Relaxed point defects in ZrTiN (Pmmn)

Each is one defect in a periodic cell, named by the atoms that it adds and removes. Nearby atoms may have rearranged, and its site needn't be the most stable one. Unless it was free, the lattice is the bulk crystal's, which may come from another functional.

One interstitial B atom (BN24Ti24Zr24), relaxed in r2SCAN with the lattice free:
73
Lattice="0 -8.252 -6.6348 0 -8.252 6.6348 -9.5563 0 6.6348" pbc="T T T"
N -0.78 -7.261 -4.097
Ti -0.797 -9.325 -3.928
Ti -2.364 -7.21 -2.711
N -2.38 -9.283 -2.548
Zr -3.963 -9.286 -0.955
Zr -0.785 -9.238 -0.972
Zr -0.782 -5.16 -0.994
Zr -0.758 -13.412 -0.916
Zr -3.977 -5.16 -0.944
Zr -2.384 -15.521 0.942
Zr -5.553 -11.36 0.945
Zr -2.384 -11.304 0.942
Zr -5.541 -7.269 0.942
Zr -2.372 -7.213 0.945
Zr -2.372 -3.108 0.945
Zr -8.741 -7.419 0.983
N -3.959 -15.477 2.539
N -3.959 -11.348 2.539
N -0.78 -11.312 2.538
N -7.146 -7.261 2.538
N -3.967 -7.225 2.539
N -7.146 -3.06 2.538
N -3.967 -3.096 2.539
Ti -0.694 -13.412 2.567
N -7.145 -11.366 2.552
N -0.78 -7.207 2.552
Ti -7.232 -5.16 2.567
N -0.78 -3.114 2.552
Ti -7.138 -13.412 2.706
Ti -3.948 -13.412 2.688
Ti -7.128 -9.325 2.707
Ti -3.963 -9.286 2.693
Ti -0.797 -9.248 2.707
Ti -3.977 -5.16 2.688
Ti -0.787 -5.16 2.706
Ti -3.963 -1.034 2.693
Ti -5.543 -15.467 3.942
Ti -5.543 -11.358 3.942
Ti -2.364 -11.362 3.923
Ti -8.741 -11.346 3.936
Ti -8.741 -7.236 3.944
Ti -5.562 -7.21 3.923
Ti -2.383 -7.215 3.942
Ti -8.741 -3.085 3.944
Ti -5.562 -3.11 3.923
Ti -2.383 -3.106 3.942
N -8.741 -5.16 4.031
N -8.741 -13.412 4.108
N -5.557 -13.412 4.092
N -2.374 -13.412 4.063
N -8.741 -9.291 4.082
N -5.546 -9.283 4.087
N -2.38 -9.29 4.087
N -5.551 -5.16 4.063
N -2.369 -5.16 4.092
N -5.546 -1.038 4.087
Zr -7.143 -5.16 5.641
Zr -7.167 -13.412 5.719
Zr -3.963 -9.286 5.68
Zr -0.785 -9.335 5.663
Zr -7.14 -9.238 5.663
Zr -3.948 -5.16 5.69
Zr -7.14 -1.083 5.663
B -8.741 -13.412 7.477
Zr -5.541 -11.304 7.576
Zr -8.741 -11.154 7.618
Zr -8.741 -7.211 7.577
Zr -5.553 -7.213 7.579
Zr -8.741 -3.11 7.577
N -7.145 -7.207 9.187
Ti -7.128 -9.248 9.342
Ti -8.741 -7.227 10.57
N -8.741 -9.282 10.716
